Relaxed structures: P21/c La2Si2O7(001) on Pnma LaAsTe(100)

2 cells of La2Si2O7(001) on 2 of LaAsTe(100), with [010] along [010]; the film is strained by −4.3% and −4.5% in the plane and +3.7% along its normal. The learned potential PET-MAD placed the film on the substrate, for up to three pairs of terminations. DFT then relaxed up to 6 Å on each side of the interface, with the rest of the substrate held and the rest of the film rigid, and the same atoms of each slab alone.

The interface (24 As, 48 La, 84 O, 24 Si and 24 Te atoms), relaxed in r2SCAN+rVV10:
204
Lattice="8.3667 0 0 0 10.3601 0 0 0 60.48" pbc="T T F"
La 1.04 6.822 7.925
La 5.223 6.822 7.925
Te 3.129 8.959 8.724
Te 7.313 8.959 8.724
As 3.128 4.862 9.023
As 7.311 4.862 9.023
Te 1.052 1.614 10.428
Te 5.236 1.614 10.428
As 1.041 5.607 10.45
As 5.224 5.607 10.45
La 1.034 8.918 11.422
La 5.218 8.918 11.422
La 3.142 3.507 11.835
La 7.325 3.507 11.835
Te 3.133 6.813 12.818
Te 7.316 6.813 12.818
As 3.122 0.432 12.923
As 7.305 0.432 12.923
Te 1.046 3.619 14.322
Te 5.229 3.619 14.322
As 1.046 9.961 14.291
As 5.229 9.961 14.291
La 1.046 6.795 15.357
La 5.229 6.795 15.357
La 3.138 1.615 15.778
La 7.321 1.615 15.778
As 3.138 4.78 16.844
As 7.321 4.78 16.844
Te 3.138 8.799 16.813
Te 7.321 8.799 16.813
As 1.046 5.58 18.24
As 5.229 5.58 18.24
Te 1.046 1.561 18.271
Te 5.229 1.561 18.271
La 1.046 8.745 19.306
La 5.229 8.745 19.306
La 3.138 3.565 19.727
La 7.321 3.565 19.727
As 3.138 0.4 20.793
As 7.321 0.4 20.793
Te 3.138 6.741 20.762
Te 7.321 6.741 20.762
Te 1.046 3.619 22.22
Te 5.229 3.619 22.22
As 1.046 9.961 22.189
As 5.229 9.961 22.189
La 1.046 6.795 23.255
La 5.229 6.795 23.255
La 3.138 1.615 23.676
La 7.321 1.615 23.676
As 3.138 4.78 24.742
As 7.321 4.78 24.742
Te 3.138 8.799 24.711
Te 7.321 8.799 24.711
As 1.086 5.493 26.041
Te 5.283 1.686 26.181
Te 1.141 1.629 26.279
As 5.553 5.727 26.371
La 0.997 8.452 27.118
La 5.206 8.883 27.296
La 3.265 3.852 27.55
La 7.418 3.631 27.74
As 2.677 0.426 28.071
Te 7.171 6.668 28.565
As 7.302 0.397 28.751
Te 3.221 6.857 28.752
As 1.032 9.905 29.694
Te 1.295 3.763 30.046
As 5.809 9.847 30.449
La 3.439 1.308 30.844
Te 5.336 3.882 31.36
La 7.916 1.686 31.499
La 3.82 7.587 31.869
O 3.042 9.718 32.117
O 2.512 5.783 32.414
O 1.789 1.412 32.523
O 0.035 10.072 32.76
O 8.317 5.721 33.044
Si 1.649 9.911 33.014
O 1.605 8.077 33.079
Si 1.324 6.497 33.283
La 2.167 3.454 33.534
O 8.01 2.566 34.125
La 6.432 5.595 34.22
La 6.791 10.324 34.376
O 4.336 6.93 34.473
O 7.368 7.98 34.478
O 3.718 1.873 34.596
O 1.967 10.181 34.626
O 4.596 9.71 34.717
O 1.78 5.937 34.809
O 3.948 4.41 34.89
Si 3.406 0.383 35.15
Si 3.357 5.876 35.266
Si 7.726 2.801 35.7
O 6.81 4.102 36.034
Si 7.655 7.975 36.06
O 6.849 1.575 36.327
O 0.808 2.924 36.464
O 0.833 8.004 36.531
O 6.776 6.733 36.615
O 6.937 9.329 36.62
La 4.644 2.855 36.656
O 3.53 0.494 36.772
O 3.486 6.103 36.842
La 4.643 8.253 36.767
Si 1.31 3.015 38.027
O 2.88 3.304 38.008
Si 1.338 8.19 38.064
O 2.897 8.483 38.183
La 7.181 0.427 38.67
La 7.181 5.607 38.67
O 1.015 1.686 38.906
O 0.716 4.249 38.873
O 1.015 6.866 38.906
O 0.716 9.43 38.873
O 4.92 1.68 39.016
O 5.204 4.24 39.018
O 4.92 6.86 39.016
O 5.204 9.42 39.018
La 2.99 0.332 39.232
La 2.99 5.512 39.232
O 7.064 2.591 39.859
Si 5.503 2.909 39.875
O 7.064 7.771 39.859
Si 5.503 8.089 39.875
O 7.787 0.103 41.134
O 7.787 5.283 41.134
La 0.478 2.943 41.174
La 0.478 8.123 41.174
O 2.624 4.236 41.335
O 2.624 9.416 41.335
O 5.014 3.013 41.422
O 5.014 8.193 41.422
O 2.717 1.691 41.494
O 2.717 6.871 41.494
Si 3.499 3.02 41.993
Si 3.499 8.2 41.993
Si 7.668 0.272 42.729
Si 7.668 5.452 42.729
O 0.078 1.603 43.227
O 0.078 6.783 43.227
O 6.151 0.272 43.299
O 6.151 5.452 43.299
O 0.18 4.239 43.388
O 0.18 9.419 43.388
La 2.321 0.355 43.55
La 2.321 5.535 43.55
O 3.382 3.185 43.588
O 3.382 8.365 43.588
Si 5.662 0.378 44.846
Si 5.662 5.558 44.846
O 4.1 0.69 44.872
O 4.1 5.87 44.872
La 8.176 2.961 45.49
La 8.176 8.141 45.49
O 6.245 1.612 45.7
O 5.968 4.232 45.709
O 6.245 6.792 45.7
O 5.968 9.412 45.709
O 1.786 1.605 45.817
O 2.083 4.22 45.85
O 1.786 6.785 45.817
O 2.083 9.4 45.85
La 3.987 2.866 46.049
La 3.987 8.046 46.049
O 8.28 0.033 46.628
O 8.28 5.213 46.628
Si 1.482 0.277 46.68
Si 1.482 5.457 46.68
La 6.509 0.304 48.001
O 7.522 2.72 47.996
La 6.509 5.485 48.001
O 7.522 7.9 47.996
O 4.34 1.57 48.089
O 4.34 6.75 48.089
O 1.978 0.372 48.229
O 4.268 4.17 48.191
O 1.978 5.552 48.229
O 4.268 9.35 48.191
Si 3.518 0.32 48.751
Si 3.518 5.5 48.751
Si 7.653 2.832 49.598
Si 7.653 8.012 49.598
O 0.824 2.947 50.099
O 6.769 4.126 50.105
O 0.824 8.127 50.099
O 6.769 9.306 50.105
O 6.787 1.601 50.246
O 6.787 6.782 50.246
O 3.823 0.41 50.313
La 4.412 2.868 50.289
O 3.823 5.59 50.313
La 4.412 8.048 50.289
Si 1.292 2.59 51.68
Si 1.292 7.77 51.68
O 1.093 0.985 51.835
O 2.825 3.015 51.813
O 1.093 6.165 51.835
O 2.825 8.195 51.813
La 7.579 0.107 52.036
La 7.579 5.287 52.036
O 0.131 3.311 52.581
O 0.131 8.491 52.581

The strained slab of P21/c La2Si2O7(001) alone (24 La, 84 O and 24 Si atoms), relaxed in r2SCAN+rVV10:
132
Lattice="8.3667 0 0 0 10.3601 0 0 0 34.56" pbc="T T F"
O 1.768 2.039 6.937
O 2.649 9.874 6.865
Si 1.668 0.557 7.586
O 2.451 5.726 7.574
La 3.538 8.047 7.663
O 0.127 0.182 7.875
O 8.265 5.599 8.197
La 1.766 3.474 8.527
Si 1.277 6.38 8.506
O 1.532 7.946 8.551
O 2.329 0.874 9.164
La 6.905 0.311 9.392
O 7.876 2.859 9.421
O 7.232 7.965 9.534
O 4.407 9.463 9.475
O 4.878 1.638 9.606
La 6.491 5.61 9.576
O 4.269 6.71 9.697
Si 3.736 0.524 9.938
O 3.775 4.157 10.018
O 1.675 5.741 10.03
Si 3.263 5.635 10.453
Si 7.771 2.943 11.02
Si 7.566 8.092 11.101
O 6.856 4.215 11.476
O 3.598 0.521 11.574
O 6.995 1.664 11.63
O 0.925 3.004 11.597
O 0.74 8.086 11.615
O 6.828 9.44 11.621
O 6.732 6.838 11.735
La 4.696 2.809 11.815
La 4.575 8.244 11.776
O 3.474 5.947 12.004
Si 1.292 8.187 13.147
Si 1.353 3.016 13.177
O 2.928 3.225 13.229
O 2.857 8.509 13.184
La 7.172 0.422 13.78
La 7.172 5.602 13.78
O 1.007 1.68 14.015
O 0.707 4.244 13.983
O 1.007 6.86 14.015
O 0.707 9.424 13.983
O 4.911 1.675 14.126
O 5.195 4.235 14.127
O 4.911 6.855 14.126
O 5.195 9.415 14.127
La 2.981 0.327 14.342
La 2.981 5.507 14.342
O 7.055 2.586 14.969
Si 5.495 2.904 14.984
O 7.055 7.766 14.969
Si 5.495 8.084 14.984
O 7.778 0.098 16.243
O 7.778 5.278 16.243
La 0.469 2.938 16.284
La 0.469 8.118 16.284
O 2.615 4.231 16.445
O 2.615 9.411 16.445
O 5.005 3.008 16.531
O 5.005 8.188 16.531
O 2.709 1.686 16.604
O 2.709 6.866 16.604
Si 3.49 3.014 17.102
Si 3.49 8.195 17.102
Si 7.659 0.266 17.839
Si 7.659 5.447 17.839
O 0.07 1.598 18.337
O 0.07 6.778 18.337
O 6.143 0.266 18.408
O 6.143 5.446 18.408
O 0.171 4.234 18.497
O 0.171 9.414 18.497
La 2.313 0.349 18.66
O 3.373 3.18 18.698
La 2.313 5.529 18.66
O 3.373 8.36 18.698
Si 5.654 0.373 19.956
O 4.092 0.684 19.981
Si 5.654 5.553 19.956
O 4.092 5.864 19.981
La 8.167 2.956 20.6
La 8.167 8.136 20.6
O 6.237 1.606 20.809
O 5.96 4.227 20.819
O 6.237 6.787 20.809
O 5.96 9.407 20.819
O 1.777 1.6 20.926
O 1.777 6.78 20.926
O 2.075 4.214 20.959
O 2.075 9.394 20.959
La 3.979 2.861 21.159
La 3.979 8.041 21.159
O 8.271 0.028 21.737
O 8.271 5.208 21.737
Si 1.474 0.272 21.789
Si 1.474 5.452 21.789
La 6.5 0.299 23.111
O 7.513 2.715 23.105
La 6.5 5.479 23.111
O 7.513 7.895 23.105
O 4.332 1.564 23.199
O 4.332 6.744 23.199
O 1.969 0.366 23.338
O 4.259 4.165 23.301
O 1.969 5.546 23.338
O 4.259 9.345 23.301
Si 3.509 0.315 23.86
Si 3.509 5.495 23.86
Si 7.645 2.827 24.707
Si 7.645 8.007 24.707
O 0.816 2.942 25.209
O 6.76 4.121 25.214
O 0.816 8.122 25.209
O 6.76 9.301 25.214
O 3.814 0.405 25.423
O 6.779 1.596 25.355
La 4.403 2.863 25.398
O 3.814 5.585 25.423
O 6.779 6.776 25.355
La 4.403 8.043 25.398
Si 1.283 2.584 26.79
Si 1.283 7.764 26.79
O 1.085 0.979 26.945
O 2.816 3.01 26.923
O 1.085 6.159 26.945
O 2.816 8.19 26.923
La 7.57 0.102 27.146
La 7.57 5.282 27.146
O 0.123 3.305 27.691
O 0.123 8.485 27.691

The interface (24 As, 48 La, 84 O, 24 Si and 24 Te atoms), relaxed in r2SCAN+rVV10:
204
Lattice="8.3667 0 0 0 10.3601 0 0 0 60.48" pbc="T T F"
La 1.04 6.822 7.28
La 5.223 6.822 7.28
Te 3.129 8.959 8.08
Te 7.313 8.959 8.08
As 3.128 4.862 8.379
As 7.311 4.862 8.379
Te 1.052 1.614 9.784
Te 5.236 1.614 9.784
As 1.041 5.607 9.806
As 5.224 5.607 9.806
La 1.034 8.918 10.778
La 5.218 8.918 10.778
La 3.142 3.507 11.191
La 7.325 3.507 11.191
Te 3.133 6.813 12.174
Te 7.316 6.813 12.174
As 3.122 0.432 12.279
As 7.305 0.432 12.279
As 1.046 9.961 13.647
As 5.229 9.961 13.647
Te 1.046 3.619 13.678
Te 5.229 3.619 13.678
La 1.046 6.795 14.713
La 5.229 6.795 14.713
La 3.138 1.615 15.134
La 7.321 1.615 15.134
As 3.138 4.78 16.2
As 7.321 4.78 16.2
Te 3.138 8.799 16.169
Te 7.321 8.799 16.169
Te 1.046 1.561 17.627
Te 5.229 1.561 17.627
As 1.046 5.58 17.596
As 5.229 5.58 17.596
La 1.046 8.745 18.662
La 5.229 8.745 18.662
La 3.138 3.565 19.083
La 7.321 3.565 19.083
As 3.138 0.4 20.149
As 7.321 0.4 20.149
Te 3.138 6.741 20.118
Te 7.321 6.741 20.118
As 1.046 9.961 21.545
As 5.229 9.961 21.545
Te 1.046 3.619 21.576
Te 5.229 3.619 21.576
La 1.046 6.795 22.611
La 5.229 6.795 22.611
La 3.138 1.615 23.032
La 7.321 1.615 23.032
As 3.138 4.78 24.098
As 7.321 4.78 24.098
Te 3.138 8.799 24.067
Te 7.321 8.799 24.067
As 1.013 5.607 25.492
As 5.248 5.595 25.525
Te 1.027 1.544 25.62
Te 5.222 1.574 25.626
La 5.233 8.631 26.539
La 1.051 8.612 26.574
La 3.083 3.742 26.931
La 7.356 3.692 26.954
As 3.121 0.44 27.8
As 7.374 0.441 27.932
Te 7.309 6.722 27.932
Te 3.16 6.772 28.071
Te 5.205 3.667 29.274
As 5.154 10.038 29.254
As 1.078 10.011 29.382
Te 1.102 3.941 29.99
La 3.045 1.661 30.449
La 7.199 1.703 30.732
La 4.346 4.534 32.228
La 4.487 9.167 32.205
O 5.948 2.893 32.437
O 6.351 8.139 32.389
O 6.165 0.394 32.494
O 6.296 5.444 32.458
O 3.82 1.474 32.956
O 4.219 6.84 33.066
Si 5.93 6.813 33.161
Si 5.452 1.616 33.271
O 3.375 4.193 34.485
O 3.412 9.314 34.48
La 2.045 1.631 34.704
La 2.344 6.825 34.709
O 6.282 6.87 34.747
O 5.897 1.678 34.83
O 0.06 2.89 34.849
O 0.375 8.101 34.885
O 0.309 5.603 35.006
O 8.344 0.429 35.134
Si 7.772 6.893 35.393
Si 7.435 1.74 35.461
Si 3.465 4.196 36.112
Si 3.497 9.41 36.099
O 2.63 0.333 36.606
O 2.566 2.944 36.657
O 4.967 4.149 36.71
O 2.686 5.504 36.677
O 2.681 8.14 36.721
O 4.997 9.413 36.702
La 0.342 4.237 36.946
O 7.383 2.012 37.047
O 7.671 7.024 37.004
La 0.398 9.347 36.973
Si 5.436 4.272 38.275
Si 5.442 9.458 38.275
O 6.998 4.556 38.377
O 7.011 9.704 38.363
La 2.917 1.689 38.891
La 2.917 6.869 38.891
O 4.819 0.331 39.093
O 5.118 2.947 39.126
O 4.819 5.511 39.093
O 5.118 8.127 39.126
O 0.94 0.322 39.238
O 0.656 2.942 39.237
O 0.94 5.502 39.238
O 0.656 8.122 39.237
La 7.093 1.594 39.453
La 7.093 6.774 39.453
O 2.8 3.853 40.08
Si 1.24 4.171 40.095
O 2.8 9.033 40.08
Si 1.24 9.351 40.095
O 3.523 1.365 41.354
La 4.581 4.205 41.395
O 3.523 6.545 41.354
La 4.581 9.385 41.395
O 6.727 0.318 41.556
O 0.75 4.275 41.642
O 6.727 5.497 41.556
O 0.75 9.455 41.642
O 6.82 2.953 41.715
O 6.82 8.133 41.715
Si 7.602 4.282 42.213
Si 7.602 9.462 42.213
Si 3.404 1.534 42.949
Si 3.404 6.714 42.949
O 4.181 2.865 43.448
O 4.181 8.045 43.448
O 1.887 1.533 43.519
O 1.887 6.713 43.519
O 4.283 0.321 43.608
O 4.283 5.501 43.608
La 6.425 1.616 43.77
O 7.485 4.447 43.809
La 6.425 6.796 43.77
O 7.485 9.627 43.809
Si 1.399 1.64 45.067
O 8.204 1.951 45.092
Si 1.399 6.82 45.067
O 8.204 7.131 45.092
La 3.912 4.223 45.711
La 3.912 9.403 45.711
O 1.705 0.314 45.929
O 1.982 2.874 45.92
O 1.705 5.494 45.929
O 1.982 8.054 45.92
O 5.889 2.867 46.037
O 5.889 8.047 46.037
O 6.186 0.301 46.07
O 6.186 5.481 46.07
La 8.09 4.128 46.27
La 8.09 9.308 46.27
O 4.016 1.295 46.848
O 4.016 6.475 46.848
Si 5.586 1.539 46.9
Si 5.586 6.719 46.9
O 3.542 3.856 48.233
O 3.542 9.036 48.233
La 2.296 1.622 48.258
La 2.296 6.802 48.258
O 0.025 2.923 48.406
O 0.025 8.103 48.406
O 8.365 0.366 48.485
O 6.046 1.647 48.456
O 8.365 5.546 48.485
O 6.046 6.827 48.456
Si 7.558 1.668 49.006
Si 7.558 6.848 49.006
Si 3.386 4.045 49.842
Si 3.386 9.225 49.842
O 2.516 0.207 50.132
O 2.516 5.387 50.132
O 2.311 2.905 50.321
O 2.311 8.085 50.321
La 0.405 4.25 50.456
La 0.405 9.43 50.456
O 7.672 1.764 50.621
O 4.819 3.956 50.621
O 7.672 6.944 50.621
O 4.819 9.136 50.621
Si 5.343 4.355 52.124
O 7.033 4.362 52.074
Si 5.343 9.535 52.124
O 7.033 9.542 52.074
O 4.91 0.655 52.511
O 4.91 5.835 52.511
La 6.681 1.807 52.775
La 6.681 6.987 52.775
O 5.076 3.219 53.217
O 5.076 8.399 53.217

The strained slab of P21/c La2Si2O7(001) alone (24 La, 84 O and 24 Si atoms), relaxed in r2SCAN+rVV10:
132
Lattice="8.3667 0 0 0 10.3601 0 0 0 34.56" pbc="T T F"
O 5.971 2.63 6.641
O 5.977 7.8 6.67
La 4.356 4.044 7.091
La 4.365 9.223 7.095
O 6.15 0.025 7.31
O 6.14 5.196 7.351
Si 5.694 1.49 7.73
O 4.004 1.476 7.772
O 3.992 6.655 7.779
Si 5.682 6.664 7.758
O 6.206 1.868 9.239
O 3.358 4.082 9.252
O 6.185 7.048 9.268
O 3.357 9.268 9.253
La 2.247 1.585 9.435
La 2.231 6.766 9.436
O 0.334 2.924 9.565
O 0.318 8.103 9.572
O 0.137 0.444 9.757
O 0.12 5.625 9.774
Si 7.627 1.784 10.044
Si 7.613 6.966 10.063
Si 3.469 4.168 10.873
Si 3.468 9.348 10.874
O 2.651 0.29 11.389
O 4.986 4.183 11.424
O 2.649 5.47 11.385
O 4.985 9.361 11.424
O 2.626 2.911 11.462
O 2.621 8.092 11.46
O 7.449 1.985 11.646
La 0.351 4.196 11.652
O 7.441 7.177 11.662
La 0.349 9.386 11.651
Si 5.439 4.274 12.994
Si 5.44 9.454 12.995
O 7.003 4.55 13.089
O 7.002 9.734 13.091
La 2.909 1.687 13.604
La 2.909 6.867 13.604
O 4.811 0.329 13.806
O 5.11 2.945 13.839
O 4.811 5.509 13.806
O 5.11 8.125 13.839
O 0.648 2.939 13.949
O 0.648 8.12 13.949
O 0.932 0.32 13.951
O 0.932 5.5 13.951
La 7.085 1.592 14.165
La 7.085 6.772 14.165
O 2.792 3.85 14.793
Si 1.232 4.168 14.808
O 2.792 9.03 14.793
Si 1.232 9.349 14.808
O 3.515 1.363 16.067
La 4.573 4.202 16.108
O 3.515 6.543 16.067
La 4.573 9.382 16.108
O 6.719 0.315 16.268
O 6.719 5.495 16.268
O 6.812 2.95 16.428
O 0.742 4.273 16.355
O 6.812 8.131 16.428
O 0.742 9.453 16.355
Si 7.594 4.279 16.926
Si 7.594 9.459 16.926
Si 3.396 1.531 17.662
Si 3.396 6.711 17.662
O 1.879 1.531 18.232
O 4.173 2.862 18.16
O 1.879 6.711 18.232
O 4.173 8.043 18.16
O 4.275 0.319 18.321
O 4.275 5.499 18.321
La 6.417 1.614 18.483
O 7.477 4.444 18.522
La 6.417 6.794 18.483
O 7.477 9.624 18.522
Si 1.391 1.638 19.78
O 8.195 1.949 19.805
Si 1.391 6.818 19.78
O 8.195 7.129 19.805
La 3.904 4.221 20.424
La 3.904 9.4 20.424
O 1.697 0.312 20.642
O 1.974 2.871 20.633
O 1.697 5.492 20.642
O 1.974 8.051 20.633
O 6.178 0.299 20.783
O 5.881 2.865 20.75
O 6.178 5.479 20.783
O 5.881 8.045 20.75
La 8.082 4.125 20.983
La 8.082 9.306 20.983
O 4.008 1.293 21.561
Si 5.578 1.536 21.613
O 4.008 6.473 21.561
Si 5.578 6.716 21.613
O 3.535 3.853 22.946
O 3.535 9.033 22.946
La 2.288 1.619 22.971
La 2.288 6.799 22.971
O 0.017 2.921 23.119
O 0.017 8.101 23.119
O 8.357 0.363 23.198
O 6.038 1.645 23.168
O 8.357 5.544 23.198
O 6.038 6.825 23.168
Si 7.55 1.666 23.719
Si 7.55 6.846 23.719
Si 3.377 4.043 24.555
Si 3.377 9.223 24.555
O 2.508 0.205 24.845
O 2.508 5.385 24.845
O 2.303 2.902 25.034
O 2.303 8.082 25.034
La 0.397 4.248 25.169
La 0.397 9.428 25.169
O 7.664 1.762 25.334
O 4.811 3.954 25.334
O 7.664 6.942 25.334
O 4.811 9.134 25.334
Si 5.335 4.353 26.836
O 7.025 4.36 26.787
Si 5.335 9.533 26.836
O 7.025 9.54 26.787
O 4.902 0.652 27.224
O 4.902 5.832 27.224
La 6.673 1.805 27.487
La 6.673 6.985 27.487
O 5.068 3.216 27.93
O 5.068 8.396 27.93
